Relaxed surfaces of TbRh3In2 (P-3m1)

Miller indices refer to the conventional cell with roughly a = 4.6 Å, c = 5.7 Å. A slab's termination, or an adsorbate's site, needn't be the most stable one. Unless it was free, the lattice is the bulk crystal's, which may come from another functional.

A (01-12) slab (10 In, 15 Rh and 5 Tb atoms), relaxed in r2SCAN:
30
Lattice="4.6423 0 0 0 9.8093 0 0 0 24.7685" pbc="T T F"
In 0 6.547 7.639
Tb 0 9.807 7.636
In 0 3.354 7.664
Rh 2.321 1.771 7.926
Rh 2.321 5.003 7.939
Rh 2.321 8.032 8.046
In 2.321 0.044 10.023
Rh 0 4.991 10.043
Rh 0 1.566 10.111
Tb 2.321 3.314 10.078
Rh 0 8.249 10.057
In 2.321 6.521 10.182
Rh 2.321 8.321 12.26
In 0 0.054 12.408
Rh 2.321 1.686 12.384
In 0 3.319 12.361
Tb 0 6.591 12.384
Rh 2.321 4.861 12.509
In 2.321 6.661 14.586
Tb 2.321 0.059 14.69
Rh 0 1.806 14.658
In 2.321 3.329 14.745
Rh 0 4.933 14.712
Rh 0 8.191 14.726
Rh 2.321 5.15 16.723
Rh 2.321 1.602 16.843
Rh 2.321 8.179 16.829
In 0 0.019 17.104
Tb 0 3.375 17.132
In 0 6.635 17.13

A (11-20) slab (10 In, 15 Rh and 5 Tb atoms), relaxed in r2SCAN:
30
Lattice="5.6186 0 0 0 8.0407 0 0 0 24.6646" pbc="T T F"
In 3.75 1.314 7.57
Tb 0 4.02 7.552
In 1.869 6.727 7.57
Rh 0.965 1.319 7.829
Rh 4.654 6.722 7.829
Rh 2.809 4.02 7.948
Tb 0 0 9.99
In 1.812 2.654 10.031
Rh 4.584 2.695 9.98
Rh 1.034 5.346 9.98
In 3.807 5.386 10.031
Rh 2.809 0 10.082
Rh 1.039 1.326 12.332
In 3.791 1.364 12.332
Tb 0 4.02 12.332
Rh 2.809 4.02 12.332
In 1.828 6.676 12.332
Rh 4.579 6.715 12.332
Rh 2.809 0 14.583
In 1.812 2.654 14.634
In 3.807 5.386 14.634
Tb 0 0 14.675
Rh 4.584 2.695 14.684
Rh 1.034 5.346 14.684
Rh 2.809 4.02 16.717
Rh 0.965 1.319 16.836
Rh 4.654 6.722 16.836
In 3.75 1.314 17.095
Tb 0 4.02 17.112
In 1.869 6.727 17.095

A (21-30) slab (14 In, 21 Rh and 7 Tb atoms), relaxed in r2SCAN:
42
Lattice="5.6186 0 0 0 12.2824 0 0 0 25.5103" pbc="T T F"
In 2.053 11.284 7.756
Rh 4.845 11.086 7.917
Tb 0.068 8.584 8.073
Rh 2.84 8.707 8.531
In 3.709 6.073 8.621
Rh 0.927 6.085 8.925
In 1.889 3.52 9.074
Rh 4.671 3.647 9.334
Tb 5.56 0.951 9.427
Rh 2.759 0.881 9.768
Rh 1.003 10.495 10.205
In 3.801 10.518 10.289
In 1.787 7.844 10.832
Rh 4.564 7.867 10.752
Tb 5.597 5.241 11.314
Rh 2.79 5.277 11.371
Rh 1.048 2.598 11.66
In 3.791 2.661 11.697
Rh 4.61 0.037 12.135
In 1.817 12.266 12.187
Tb 0 9.65 12.755
Rh 2.809 9.65 12.755
In 3.802 7.035 13.323
Rh 1.009 6.981 13.375
In 1.827 4.358 13.813
Rh 4.571 4.42 13.85
Rh 2.829 1.742 14.139
Tb 0.022 1.777 14.196
In 3.832 11.457 14.678
Rh 1.055 11.434 14.758
In 1.818 8.783 15.222
Rh 4.615 8.806 15.306
Rh 2.86 6.137 15.743
Tb 0.058 6.068 16.083
Rh 0.947 3.371 16.176
In 3.73 3.498 16.437
Rh 4.692 0.933 16.586
In 1.909 0.945 16.889
Rh 2.778 10.593 16.979
Tb 5.551 10.717 17.437
Rh 0.774 8.215 17.593
In 3.565 8.017 17.754

A (22-41) slab (36 In, 54 Rh and 18 Tb atoms), relaxed in r2SCAN:
108
Lattice="12.1583 0 0 -5.3176 15.1768 0 0 0 25.6092" pbc="T T F"
In 1.909 6.028 7.936
In -0.825 13.765 7.932
Rh 2.959 0.853 8.029
Tb 5.371 1.793 8.132
Tb 2.609 9.435 8.237
Rh 3.626 4.029 8.333
Rh 0.937 11.755 8.374
In 6.116 4.994 8.594
Rh 4.318 7.186 8.633
In 3.475 12.59 8.551
Rh 1.741 14.763 8.682
In 9.616 0.489 8.903
In 6.901 8.058 8.895
Rh 7.799 2.731 9.131
Rh 5.091 10.302 9.097
Tb 10.421 3.657 9.182
Tb 7.756 11.216 9.188
Rh 8.561 5.868 9.381
Rh 5.908 13.434 9.378
In -1.033 6.818 9.603
Rh -0.03 1.39 9.662
Rh -2.769 8.94 9.698
In -3.675 14.359 9.65
Rh 0.748 4.621 10.001
In -0.194 9.931 9.977
Rh -1.892 12.167 10.017
In 2.525 2.382 10.134
Rh 1.502 7.681 10.196
Rh 4.243 0.103 10.358
Tb 3.446 5.459 10.588
Tb 0.777 13.064 10.622
Rh 2.59 10.813 10.722
Rh 5.275 3.241 10.765
In 4.215 8.552 10.943
In 6.886 0.984 10.971
Rh 5.989 6.382 11.232
Rh 3.351 13.976 11.238
Rh 9.455 1.909 11.405
In 7.802 4.199 11.379
Rh 6.764 9.499 11.413
In 5.131 11.784 11.362
Tb 8.578 7.285 11.704
Tb 5.947 14.882 11.688
Rh -1.685 5.057 11.765
Rh -4.342 12.643 11.77
In -0.097 2.791 11.982
In -2.771 10.374 11.99
Rh -0.951 8.197 12.211
Rh 1.722 0.621 12.275
In 0.807 6.019 12.391
In -1.849 13.601 12.407
Rh 2.433 3.706 12.571
Rh -0.221 11.256 12.551
Tb 1.632 9.089 12.758
Tb 4.322 1.517 12.851
Rh 3.521 6.901 13.038
Rh 0.858 14.528 13.058
In 5.148 4.587 13.218
In 2.486 12.182 13.202
Rh 4.233 9.986 13.334
Rh 6.906 2.41 13.398
In 8.725 0.233 13.62
In 6.051 7.815 13.627
Rh 7.639 5.55 13.844
Rh 4.979 13.141 13.839
Tb 9.535 3.322 13.906
Tb 6.848 10.901 13.921
Rh 11.348 1.107 14.196
In -1.848 6.408 14.231
Rh 8.658 8.698 14.204
In -4.494 13.999 14.248
Rh -0.035 4.224 14.377
Rh -2.714 11.807 14.372
In -0.931 9.622 14.638
In 1.739 2.055 14.666
Rh 0.679 7.366 14.844
Rh -1.953 14.97 14.888
Tb 2.509 5.148 15.022
Tb -0.14 12.719 14.987
Rh 1.711 10.503 15.252
Rh 4.452 2.925 15.413
In 3.43 8.224 15.476
In 6.148 0.675 15.632
Rh 5.206 5.985 15.608
Rh 2.529 13.616 15.592
Rh 8.723 1.667 15.911
Rh 5.984 9.216 15.947
In 6.988 3.788 16.007
In 4.312 11.424 15.959
Rh 9.552 4.739 16.229
Rh 6.887 12.349 16.231
Tb 7.692 6.949 16.427
Tb 5.04 14.567 16.421
Rh 0.864 0.304 16.512
Rh -1.844 7.875 16.478
In 11.212 2.548 16.714
In 8.497 10.117 16.707
Rh -1.104 11.02 16.928
Rh 1.637 3.42 16.976
In -0.162 5.612 17.015
In -2.838 13.193 17.058
Rh -0.301 14.028 17.236
Rh 2.328 6.578 17.276
Tb 3.345 1.171 17.373
Tb 0.584 8.813 17.477
Rh 2.995 9.753 17.58
In 4.046 4.579 17.673
In 1.462 12.018 17.677

A (21-30) slab (28 In, 42 Rh and 14 Tb atoms), relaxed in r2SCAN:
84
Lattice="5.6186 0 0 0 24.5648 0 0 0 26.0169" pbc="T T F"
Tb 0.054 24.474 7.718
Rh 2.835 24.333 8.05
In 3.816 21.788 8.057
In 3.819 9.562 8.274
Rh 1.016 21.912 8.357
Rh 0.981 9.455 8.451
In 1.89 6.97 8.618
In 1.901 19.284 8.587
Rh 4.688 19.322 8.843
Rh 4.665 6.995 8.893
Tb 5.611 16.657 9.05
Tb 0.003 4.379 9.052
Rh 2.794 4.469 9.454
Rh 2.796 16.72 9.475
In 3.711 1.83 9.562
In 3.704 14.052 9.591
Rh 0.975 1.739 9.687
Rh 0.912 14.124 9.833
In 1.718 11.487 10.023
Rh 4.494 11.472 10.196
Rh 4.606 23.707 10.225
In 1.817 23.659 10.336
Tb 0.013 21.048 10.714
Tb 0.008 8.769 10.79
Rh 2.791 8.785 10.836
Rh 2.827 21.063 10.802
Rh 1.017 6.099 11.242
Rh 1.036 18.398 11.205
In 3.794 6.155 11.294
In 3.816 18.451 11.255
Rh 4.609 3.505 11.662
Rh 4.583 15.81 11.706
In 1.822 3.484 11.771
In 1.798 15.77 11.79
Tb 5.591 0.896 12.225
Rh 2.778 13.158 12.236
Tb 5.58 13.164 12.208
Rh 2.803 0.886 12.287
Rh 1.083 10.528 12.735
In 3.794 10.575 12.701
Rh 1.016 22.793 12.78
In 3.781 22.834 12.765
Rh 4.602 20.195 13.236
In 1.824 7.848 13.316
Rh 4.535 7.895 13.282
In 1.837 20.154 13.252
Rh 2.816 17.538 13.73
Tb 0.038 5.26 13.808
Rh 2.841 5.266 13.781
Tb 0.027 17.528 13.792
In 3.82 2.654 14.227
In 3.797 14.94 14.246
Rh 1.036 2.614 14.311
Rh 1.009 14.919 14.355
In 1.824 12.268 14.723
Rh 4.583 0.026 14.812
Rh 4.601 12.324 14.775
In 1.802 24.537 14.762
Rh 2.828 9.638 15.18
Tb 5.611 9.655 15.227
Rh 2.792 21.925 15.215
Tb 5.606 21.94 15.302
In 3.802 19.329 15.681
Rh 1.125 6.952 15.821
Rh 1.013 19.281 15.792
In 3.901 6.937 15.994
Rh 4.707 4.3 16.183
Rh 4.643 16.684 16.33
In 1.915 4.372 16.426
Rh 2.823 1.704 16.542
In 1.907 16.593 16.455
Rh 2.825 13.954 16.563
Tb 0.007 1.767 16.967
Tb 5.615 14.044 16.965
Rh 0.954 11.428 17.124
Rh 0.93 23.666 17.173
In 3.729 11.453 17.398
In 3.718 23.705 17.43
Rh 4.637 8.968 17.566
In 1.8 8.862 17.743
Rh 4.602 21.076 17.659
Rh 2.784 18.656 17.967
In 1.802 21.2 17.959
Tb 5.565 18.514 18.298

A (31-40) slab (20 In, 30 Rh and 10 Tb atoms), relaxed in r2SCAN:
60
Lattice="5.6186 0 0 0 16.7381 0 0 0 26.9021" pbc="T T F"
In 2.044 15.926 7.791
Rh 4.826 15.755 7.99
Tb 0.073 13.298 8.347
In 2.008 3.82 8.818
Rh 2.839 13.466 8.811
Rh 4.794 3.75 8.972
In 3.706 10.875 9.113
Tb 5.606 1.233 9.343
Rh 0.926 10.911 9.424
Rh 2.785 1.197 9.661
In 1.899 8.381 9.774
Rh 4.68 8.545 10.039
Rh 1.003 15.37 10.331
Tb 5.565 5.889 10.364
In 3.8 15.409 10.42
Rh 2.77 5.822 10.683
Rh 4.567 12.84 11.104
In 1.791 12.823 11.186
Rh 1.002 3.212 11.333
In 3.784 3.202 11.373
Rh 2.795 10.331 11.93
Tb 5.602 10.293 11.883
In 1.794 0.622 12.14
Rh 4.569 0.641 12.135
Rh 1.052 7.7 12.439
In 3.789 7.756 12.466
Rh 2.796 14.801 12.964
Tb 5.608 14.781 12.952
Rh 4.602 5.171 13.099
In 1.82 5.139 13.167
In 3.799 12.243 13.735
Rh 1.016 12.211 13.803
Rh 2.823 2.581 13.938
Tb 0.01 2.6 13.95
In 1.83 9.626 14.436
Rh 4.567 9.682 14.463
Rh 1.05 0.003 14.767
In 3.825 0.022 14.762
Tb 0.016 7.089 15.019
Rh 2.824 7.051 14.972
In 1.835 14.179 15.529
Rh 4.616 14.17 15.569
In 3.828 4.559 15.716
Rh 1.051 4.541 15.798
Rh 2.849 11.56 16.219
In 1.818 1.973 16.482
Tb 0.054 11.492 16.538
Rh 4.616 2.012 16.571
Rh 0.938 8.837 16.863
In 3.719 9.001 17.128
Rh 2.833 16.185 17.241
Rh 4.693 6.471 17.479
Tb 0.012 16.149 17.559
In 1.913 6.507 17.789
Rh 0.824 13.632 17.93
Rh 2.779 3.916 18.091
In 3.611 13.562 18.084
Tb 5.545 4.084 18.555
Rh 0.793 1.627 18.912
In 3.575 1.456 19.111

A (22-41) slab (18 In, 27 Rh and 9 Tb atoms), relaxed in r2SCAN with the first 21 atoms held:
54
Lattice="8.0407 0 0 4.0204 11.4744 0 0 0 25.4133" pbc="T T F"
Rh 6.701 6.056 10.743
In 9.381 6.835 10.904
Rh 4.02 7.784 11.1
In 6.701 8.733 11.296
Rh 9.381 9.512 11.457
Tb 4.02 10.535 11.668
Rh 2.68 0.084 11.879
In 5.36 0.863 12.04
Rh 8.041 1.812 12.236
In 2.68 2.761 12.432
Rh 5.36 3.54 12.593
Tb 8.041 4.563 12.805
Rh 2.68 5.586 13.016
In 5.36 6.366 13.177
Rh 8.041 7.315 13.373
In 10.721 8.263 13.569
Rh 5.36 9.043 13.73
Tb 8.041 10.066 13.941
Rh 10.721 11.089 14.153
In 1.34 0.394 14.314
Rh 4.02 1.343 14.509
In 2.823 3.75 7.907
Rh 8.233 3.015 8.023
Tb 8.084 5.595 8.131
Rh 5.332 4.712 8.307
In 5.358 7.401 8.525
Rh 2.721 6.509 8.611
In 10.754 9.235 8.89
Rh 8.059 8.251 9.058
Tb 8.065 11.038 9.23
Rh 5.359 10.004 9.341
Rh 6.704 0.436 9.682
In 1.322 1.26 9.679
Rh 3.952 2.222 10.039
In 6.611 3.177 10.107
Rh 9.358 4.021 10.341
Tb 4.004 5.058 10.562
In 6.673 2.319 14.667
Rh 1.294 3.105 14.885
Tb 4.008 4.073 15.026
Rh 6.741 5.162 15.359
In 9.418 6.007 15.59
Rh 4.077 6.891 15.57
Rh 9.371 8.746 15.891
In 6.756 7.833 15.972
Rh 6.718 10.563 16.264
Tb 4.019 9.563 16.361
Rh 8.001 0.912 16.539
In 9.348 11.388 16.728
Rh 5.35 2.664 16.99
In 2.674 1.673 17.092
Rh 2.65 4.335 17.254
Tb 8.003 3.545 17.374
In 5.082 5.357 17.643

A (31-40) slab (20 In, 30 Rh and 10 Tb atoms), relaxed in r2SCAN:
60
Lattice="5.6186 0 0 0 16.7381 0 0 0 26.1588" pbc="T T F"
In 3.823 14.085 7.761
Rh 0.988 13.999 7.942
Tb 5.616 4.502 8.06
In 1.896 11.539 8.333
Rh 2.776 4.398 8.424
Rh 4.669 11.592 8.612
In 3.716 1.869 8.691
Rh 0.899 2.02 8.925
Tb 0.007 9.006 9.019
Rh 2.797 9.145 9.413
In 1.725 16.147 9.353
Rh 4.495 16.124 9.531
In 3.7 6.535 9.767
Rh 0.961 6.444 9.886
Tb 0.042 13.527 10.332
Rh 2.825 13.54 10.39
Rh 4.572 3.896 10.643
In 1.779 3.848 10.751
Rh 1.037 10.916 11.054
In 3.818 10.976 11.088
Rh 2.767 1.252 11.411
Tb 5.571 1.26 11.375
Rh 4.604 8.363 11.714
In 1.817 8.344 11.806
In 3.797 15.468 12.122
Rh 1.079 15.455 12.171
Rh 2.788 5.796 12.527
Tb 5.57 5.807 12.487
In 1.863 12.875 12.929
Rh 4.612 12.904 12.904
In 3.756 3.219 13.23
Rh 1.006 3.19 13.254
Rh 2.83 10.298 13.631
Tb 0.048 10.287 13.672
In 1.822 0.627 14.037
Rh 4.539 0.639 13.988
Rh 1.015 7.731 14.445
In 3.801 7.75 14.352
Rh 2.852 14.843 14.748
Tb 0.048 14.835 14.784
In 1.801 5.119 15.071
Rh 4.582 5.179 15.105
In 3.839 12.246 15.408
Rh 1.047 12.199 15.516
Rh 2.793 2.554 15.768
Tb 5.577 2.567 15.827
Rh 4.658 9.65 16.273
In 1.919 9.559 16.392
Rh 1.123 16.709 16.628
Rh 2.822 6.95 16.746
In 3.894 16.686 16.806
Tb 5.611 7.089 17.14
Rh 4.719 14.074 17.234
Rh 0.95 4.503 17.547
In 1.902 14.225 17.467
Rh 2.843 11.697 17.735
In 3.723 4.556 17.826
Tb 0.002 11.592 18.099
Rh 4.631 2.095 18.217
In 1.796 2.01 18.398

A (10-10) slab (16 In, 24 Rh and 8 Tb atoms), relaxed in r2SCAN with the first 20 atoms held:
48
Lattice="5.6186 0 0 0 9.2846 0 0 0 31.4614" pbc="T T F"
In 1.84 2.321 13.05
Rh 4.574 2.321 13.05
In 1.84 6.963 13.05
Rh 4.574 6.963 13.05
Tb 0 0 14.391
Rh 2.809 0 14.391
Tb 0 4.642 14.391
Rh 2.809 4.642 14.391
Rh 1.045 2.321 15.731
In 3.778 2.321 15.731
Rh 1.045 6.963 15.731
In 3.778 6.963 15.731
In 1.84 0 17.071
Rh 4.574 0 17.071
In 1.84 4.642 17.071
Rh 4.574 4.642 17.071
Tb 0 2.321 18.411
Rh 2.809 2.321 18.411
Tb 0 6.963 18.411
Rh 2.809 6.963 18.411
In 3.882 6.963 7.739
Rh 1.075 6.963 8.032
In 1.892 0.061 8.938
In 1.892 4.581 8.938
Rh 4.658 4.755 9.151
Rh 4.658 9.172 9.151
Tb 5.538 2.321 10.137
Rh 2.732 2.321 10.445
Tb 0.038 6.963 10.44
Rh 2.818 6.963 10.499
In 3.778 0.023 11.698
Rh 1.027 0.052 11.739
Rh 1.027 4.591 11.739
In 3.778 4.62 11.698
In 3.816 4.654 19.72
In 3.816 9.273 19.72
Rh 1.028 4.695 19.787
Rh 1.028 9.232 19.787
In 1.805 2.321 20.989
Rh 4.615 2.321 21.088
Rh 4.676 6.963 21.081
In 1.942 6.963 21.266
Rh 2.833 0.115 22.188
Rh 2.833 4.527 22.188
Tb 5.612 4.727 22.564
Tb 5.612 9.2 22.564
Rh 0.797 2.321 23.432
In 3.605 2.321 23.701

A (11-21) slab (20 In, 30 Rh and 10 Tb atoms), relaxed in r2SCAN:
60
Lattice="7.2883 0 0 1.5825 13.4135 0 0 0 26.1065" pbc="T T F"
In 5.764 2.277 8.113
In 2.922 9.183 8.113
Rh 3.82 11.787 8.1
Tb 5.972 10.425 8.591
Tb 1.559 3.828 8.667
Rh 2.327 6.605 8.704
Rh 6.615 13.197 8.669
Rh 0.726 1.142 9.211
In 4.467 5.181 9.319
Rh 5.1 7.864 9.296
In 1.51 11.863 9.424
Rh 3.641 2.514 9.869
In 7.317 6.464 10.032
Rh 8.057 9.18 9.95
In 4.475 13.184 10.233
Rh 6.53 3.771 10.381
Rh 3.667 10.486 10.567
Tb 5.817 0.973 10.951
Tb 2.951 7.71 10.99
Rh 2.255 4.894 11.218
Rh 6.694 11.612 11.29
In 1.409 2.286 11.562
In 5.836 9.019 11.607
Rh 5.152 6.254 11.996
Rh 2.285 12.98 12.063
In 4.41 3.569 12.321
In 1.546 10.279 12.375
Rh 7.919 7.578 12.639
Rh 3.51 0.904 12.672
Tb 7.293 4.816 12.987
Tb 4.431 11.531 13.119
Rh 6.631 2.03 13.434
Rh 3.805 8.769 13.467
In 2.889 6.067 13.731
In 7.313 12.777 13.785
Rh 2.15 3.367 14.043
Rh 6.572 10.093 14.111
In 1.444 0.647 14.544
In 5.887 7.328 14.499
Rh 5.03 4.735 14.817
Rh 2.18 11.453 14.889
Tb 1.485 8.637 15.117
Tb 4.324 1.961 15.155
Rh 0.768 5.861 15.54
Rh 5.193 12.575 15.725
In 7.248 3.163 15.874
In 4.407 9.883 16.075
Rh 6.5 0.419 16.238
Rh 3.666 7.166 16.156
In 2.926 4.484 16.682
Rh 6.624 8.483 16.81
In 7.257 11.166 16.788
Rh 2.127 1.791 16.896
Rh 5.108 3.15 17.438
Rh 2.109 9.742 17.402
Tb 2.876 12.519 17.44
Tb 5.752 5.922 17.515
In 4.377 0.656 17.994
Rh 0.616 4.56 18.007
In 1.513 7.164 17.994

A (12-33) slab (36 In, 54 Rh and 18 Tb atoms), relaxed in r2SCAN:
108
Lattice="12.2824 0 0 -1.7546 14.4706 0 0 0 26.0001" pbc="T T F"
In 1.009 13.31 7.938
In 2.062 6.152 7.996
Rh 10.804 12.103 8.05
Tb 7.918 0.934 8.267
Tb 7.107 8.229 8.297
Rh 4.552 7.029 8.415
Rh 3.561 14.227 8.382
In 0.162 10.155 8.61
In 0.885 3.016 8.671
Rh 10.527 2.09 8.805
Rh 9.725 9.405 8.777
In 6.172 4.99 8.928
In 5.285 12.247 8.927
Rh 3.41 4.036 9.062
Rh 2.594 11.286 9.057
Tb 10.482 14.467 9.244
Tb 11.315 7.241 9.281
Rh 8.626 6.181 9.429
Rh 7.755 13.413 9.355
Rh 2.605 1.128 9.72
In 5.198 2.081 9.662
Rh 1.754 8.314 9.719
In 4.344 9.325 9.706
Rh 7.86 3.071 10.046
Rh 6.988 10.331 10.075
In 10.449 4.278 10.209
In 9.549 11.526 10.306
Rh 0.809 5.204 10.351
Rh -0.034 12.397 10.438
Tb 3.559 6.225 10.72
Tb 2.632 13.482 10.689
Rh 7.016 0.216 10.848
Rh 6.161 7.47 10.88
In 9.639 1.091 11.063
In 8.783 8.363 11.066
Rh -0.87 9.363 11.235
Rh -0.028 2.154 11.253
In 2.585 3.222 11.499
In 1.732 10.453 11.485
Rh 5.253 4.101 11.553
Rh 4.384 11.366 11.566
Tb 7.833 5.31 11.82
Tb 6.956 12.56 11.812
Rh 10.554 6.458 12.023
In 1.734 0.169 12.144
In 0.873 7.386 12.138
Rh 9.664 13.717 12.069
Rh 4.393 1.225 12.431
Rh 3.529 8.457 12.43
In 7.007 2.28 12.614
In 6.145 9.532 12.64
Rh 9.669 3.248 12.711
Rh 8.807 10.484 12.746
Tb 0 4.363 13
Tb -0.877 11.598 13
Rh 2.613 5.478 13.289
Rh 1.721 12.713 13.254
In 5.275 6.446 13.386
In 4.382 13.665 13.36
Rh 8.753 0.269 13.57
Rh 7.89 7.501 13.569
In 11.41 1.341 13.862
In 10.548 8.558 13.856
Rh 0.864 9.479 13.931
Rh 1.728 2.268 13.977
Tb 4.449 3.416 14.18
Tb 3.572 10.637 14.189
Rh 7.029 4.626 14.447
Rh 6.144 11.831 14.434
In 9.697 5.504 14.501
In 8.796 12.744 14.516
Rh 0.028 6.572 14.747
Rh -0.885 13.834 14.765
In 3.499 0.363 14.935
In 2.644 7.635 14.937
Rh 6.121 1.256 15.12
Rh 5.267 8.51 15.152
Tb 8.723 2.501 15.28
Tb 7.896 9.714 15.311
Rh 11.474 3.522 15.649
Rh 10.561 10.8 15.562
In 0.979 11.67 15.694
In 1.834 4.448 15.791
Rh 3.54 12.866 15.925
Rh 4.422 5.655 15.954
Rh 10.529 0.413 16.281
In 7.085 6.645 16.338
Rh 9.678 7.598 16.28
In 6.183 13.871 16.294
Rh 3.656 2.545 16.571
Rh 2.773 9.784 16.645
Tb 0.967 1.486 16.719
Tb 0.045 8.73 16.756
Rh 8.873 4.69 16.938
Rh 7.933 11.911 16.943
In 6.11 3.736 17.072
In 5.243 10.95 17.073
Rh 1.755 6.636 17.195
Rh 0.803 13.792 17.223
In 11.397 5.711 17.329
In 10.366 13.042 17.39
Rh 7.73 1.697 17.585
Rh 6.967 8.969 17.619
Tb 5.176 0.498 17.703
Tb 4.364 7.792 17.733
Rh -0.276 11.093 17.95
In 10.22 2.574 18.004
In 9.518 9.887 18.062
